Relaxed structures: Pm-3m TbHg(100) on F-43m ZnSe(110)

10 cells of TbHg(100) on 6 of ZnSe(110), with [03-1] along [001]; the film is strained by +2.5% and −3.4% in the plane and +0.8% along its normal. The learned potential PET-MAD placed the film on the substrate, for up to three pairs of terminations. DFT then relaxed up to 6 Å on each side of the interface, with the rest of the substrate held and the rest of the film rigid, and the same atoms of each slab alone.

The interface (40 Hg, 60 Se, 40 Tb and 60 Zn atoms), relaxed in r2SCAN+rVV10:
200
Lattice="0 11.2894 0 -11.9743 0 0 0 0 46.08" pbc="T T F"
Se -7.986 4.357 6.54
Se -3.995 4.357 6.54
Se -0.003 4.357 6.54
Se -7.986 10.001 6.54
Se -3.995 10.001 6.54
Se -0.003 10.001 6.54
Zn -9.983 3.236 7.172
Zn -5.992 3.236 7.172
Zn -2 3.236 7.172
Zn -9.983 8.88 7.172
Zn -5.992 8.88 7.172
Zn -2 8.88 7.172
Zn -7.982 5.633 8.608
Zn -3.991 5.633 8.608
Zn 0.001 5.633 8.608
Zn -7.982 11.277 8.608
Zn -3.991 11.277 8.608
Zn 0.001 11.277 8.608
Se -9.979 1.408 8.71
Se -5.988 1.408 8.71
Se -1.996 1.408 8.71
Se -9.979 7.052 8.71
Se -5.988 7.052 8.71
Se -1.996 7.052 8.71
Zn -9.977 2.833 10.708
Zn -5.986 2.833 10.708
Zn -1.994 2.833 10.708
Se -7.982 4.252 10.665
Se -3.991 4.252 10.665
Se 0 4.252 10.665
Zn -9.977 8.478 10.708
Zn -5.986 8.478 10.708
Zn -1.994 8.478 10.708
Se -7.982 9.897 10.665
Se -3.991 9.897 10.665
Se 0 9.897 10.665
Zn -7.983 0 12.678
Zn -3.991 0 12.678
Zn 0 0 12.678
Se -9.979 1.411 12.678
Se -5.987 1.411 12.678
Se -1.996 1.411 12.678
Zn -7.983 5.645 12.678
Zn -3.991 5.645 12.678
Zn 0 5.645 12.678
Se -9.979 7.056 12.678
Se -5.987 7.056 12.678
Se -1.996 7.056 12.678
Zn -9.979 2.822 14.674
Zn -5.987 2.822 14.674
Zn -1.996 2.822 14.674
Se -7.983 4.234 14.674
Se -3.991 4.234 14.674
Se 0 4.234 14.674
Zn -9.979 8.467 14.674
Zn -5.987 8.467 14.674
Zn -1.996 8.467 14.674
Se -7.983 9.878 14.674
Se -3.991 9.878 14.674
Se 0 9.878 14.674
Zn -7.983 0 16.669
Zn -3.991 0 16.669
Zn 0 0 16.669
Se -9.979 1.411 16.669
Se -5.987 1.411 16.669
Se -1.996 1.411 16.669
Zn -7.983 5.645 16.669
Zn -3.991 5.645 16.669
Zn 0 5.645 16.669
Se -9.979 7.056 16.669
Se -5.987 7.056 16.669
Se -1.996 7.056 16.669
Zn -9.979 2.822 18.665
Zn -5.987 2.822 18.665
Zn -1.996 2.822 18.665
Se -7.983 4.234 18.665
Se -3.991 4.234 18.665
Se 0 4.234 18.665
Zn -9.979 8.467 18.665
Zn -5.987 8.467 18.665
Zn -1.996 8.467 18.665
Se -7.983 9.878 18.665
Se -3.991 9.878 18.665
Se 0 9.878 18.665
Zn -7.916 0.019 20.647
Zn -0.031 0.048 20.593
Se -9.963 1.358 20.581
Zn -7.985 5.702 20.607
Zn -4.044 5.681 20.607
Se -5.944 1.43 20.734
Se -2.033 1.401 20.677
Zn -0.018 5.666 20.66
Se -2.027 7.03 20.674
Se -9.981 7.075 20.703
Se -6.003 7.118 20.68
Zn -3.967 11.189 20.744
Zn -10.094 2.912 22.397
Se -11.917 9.734 22.401
Se -4.157 4.246 22.558
Se -0.172 4.203 22.616
Se -8.128 4.342 22.599
Zn -9.774 8.584 22.624
Zn -5.861 8.628 22.602
Zn -6.206 2.848 22.741
Zn -2.178 2.808 22.661
Se -7.852 10.055 22.729
Zn -1.933 8.321 22.756
Se -3.812 9.916 22.823
Zn -0.172 10.975 24.401
Se -10.365 1.503 24.459
Zn -3.881 5.449 24.644
Se -5.736 7.169 24.69
Zn -11.291 4.041 24.947
Zn -8.708 5.149 24.896
Se -2.605 2.004 24.997
Se -1.293 7.08 24.993
Se -6.714 2.022 25.099
Se -9.67 8.196 25.141
Zn -2.459 10.493 25.467
Tb -8.479 10.872 25.522
Zn -5.655 9.669 25.562
Tb -5.799 4.338 26.601
Tb -2.067 4.495 26.632
Tb -3.511 7.869 26.607
Tb -4.675 0.743 26.685
Tb -0.432 1.336 26.706
Tb -9.165 2.924 26.708
Tb -11.94 9.205 26.742
Tb -10.783 6.06 26.779
Tb -7.448 7.562 26.891
Hg -10.129 0.121 28.191
Hg -2.315 10.533 28.415
Hg -5.613 9.499 28.503
Hg -7.067 1.491 28.631
Hg -11.763 3.748 28.649
Hg -3.499 2.735 28.689
Hg -8.213 5.007 28.692
Hg -4.569 6.026 28.771
Hg -1.093 7.124 28.776
Hg -9.566 8.324 28.846
Tb -1.123 1.509 30.286
Tb -8.07 10.495 30.31
Tb -9.503 2.546 30.362
Tb -5.923 3.724 30.355
Tb -2.231 4.903 30.446
Tb -6.919 7.197 30.424
Tb -3.386 8.38 30.406
Tb -11.846 9.558 30.392
Tb -4.612 0.402 30.456
Tb -10.602 6.033 30.464
Hg -10.614 0.399 32.236
Hg -7.022 1.528 32.236
Hg -3.429 2.656 32.236
Hg -11.812 3.785 32.236
Hg -8.219 4.914 32.236
Hg -4.627 6.043 32.236
Hg -1.035 7.172 32.236
Hg -9.417 8.301 32.236
Hg -5.824 9.43 32.236
Hg -2.232 10.559 32.236
Tb -4.627 0.399 34.098
Tb -1.035 1.528 34.098
Tb -9.417 2.656 34.098
Tb -5.824 3.785 34.098
Tb -2.232 4.914 34.098
Tb -10.614 6.043 34.098
Tb -7.022 7.172 34.098
Tb -3.429 8.301 34.098
Tb -11.812 9.43 34.098
Tb -8.219 10.559 34.098
Hg -10.611 0.403 35.968
Hg -7.019 1.532 35.968
Hg -3.427 2.661 35.968
Hg -11.809 3.79 35.968
Hg -8.216 4.918 35.968
Hg -4.624 6.047 35.968
Hg -1.032 7.176 35.968
Hg -9.414 8.305 35.968
Hg -5.822 9.434 35.968
Hg -2.229 10.563 35.968
Tb -4.626 0.393 37.846
Tb -1.034 1.522 37.846
Tb -9.416 2.651 37.846
Tb -5.824 3.78 37.846
Tb -2.231 4.909 37.846
Tb -10.613 6.038 37.846
Tb -7.021 7.167 37.846
Tb -3.429 8.296 37.846
Tb -11.811 9.425 37.846
Tb -8.218 10.554 37.846
Hg -10.616 0.394 39.517
Hg -7.024 1.523 39.517
Hg -3.431 2.651 39.517
Hg -11.813 3.78 39.517
Hg -8.221 4.909 39.517
Hg -4.629 6.038 39.517
Hg -1.037 7.167 39.517
Hg -9.419 8.296 39.517
Hg -5.826 9.425 39.517
Hg -2.234 10.554 39.517

The strained slab of Pm-3m TbHg(100) alone (40 Hg and 40 Tb atoms), relaxed in r2SCAN+rVV10:
80
Lattice="0 11.2894 0 -11.9743 0 0 0 0 25.92" pbc="T T F"
Tb -4.625 0.397 6.677
Tb -1.032 1.526 6.677
Tb -9.414 2.655 6.677
Tb -5.822 3.784 6.677
Tb -2.23 4.913 6.677
Tb -10.612 6.042 6.677
Tb -7.02 7.171 6.677
Tb -3.427 8.3 6.677
Tb -11.809 9.429 6.677
Tb -8.217 10.558 6.677
Hg -10.612 0.397 8.278
Hg -7.02 1.526 8.278
Hg -3.428 2.655 8.278
Hg -11.81 3.784 8.278
Hg -8.218 4.913 8.278
Hg -4.625 6.042 8.278
Hg -1.033 7.171 8.278
Hg -9.415 8.3 8.278
Hg -5.823 9.429 8.278
Hg -2.231 10.558 8.278
Tb -4.626 0.397 10.26
Tb -1.033 1.526 10.26
Tb -9.415 2.655 10.26
Tb -5.823 3.784 10.26
Tb -2.231 4.913 10.26
Tb -10.613 6.042 10.26
Tb -7.021 7.171 10.26
Tb -3.428 8.3 10.26
Tb -11.81 9.428 10.26
Tb -8.218 10.557 10.26
Hg -10.613 0.397 12.068
Hg -7.021 1.526 12.068
Hg -3.429 2.655 12.068
Hg -11.811 3.784 12.068
Hg -8.219 4.913 12.068
Hg -4.626 6.042 12.068
Hg -1.034 7.17 12.068
Hg -9.416 8.299 12.068
Hg -5.824 9.428 12.068
Hg -2.231 10.557 12.068
Tb -4.626 0.397 13.93
Tb -1.034 1.526 13.93
Tb -9.416 2.655 13.93
Tb -5.824 3.784 13.93
Tb -2.231 4.913 13.93
Tb -10.613 6.042 13.93
Tb -7.021 7.17 13.93
Tb -3.429 8.299 13.93
Tb -11.811 9.428 13.93
Tb -8.219 10.557 13.93
Hg -10.611 0.401 15.799
Hg -7.018 1.53 15.799
Hg -3.426 2.659 15.799
Hg -11.808 3.788 15.799
Hg -8.216 4.917 15.799
Hg -4.624 6.046 15.799
Hg -1.031 7.175 15.799
Hg -9.413 8.303 15.799
Hg -5.821 9.432 15.799
Hg -2.229 10.561 15.799
Tb -4.625 0.391 17.677
Tb -1.033 1.52 17.677
Tb -9.415 2.649 17.677
Tb -5.823 3.778 17.677
Tb -2.231 4.907 17.677
Tb -10.613 6.036 17.677
Tb -7.02 7.165 17.677
Tb -3.428 8.294 17.677
Tb -11.81 9.423 17.677
Tb -8.218 10.552 17.677
Hg -10.615 0.392 19.349
Hg -7.023 1.521 19.349
Hg -3.431 2.65 19.349
Hg -11.813 3.779 19.349
Hg -8.22 4.908 19.349
Hg -4.628 6.037 19.349
Hg -1.036 7.165 19.349
Hg -9.418 8.294 19.349
Hg -5.826 9.423 19.349
Hg -2.233 10.552 19.349
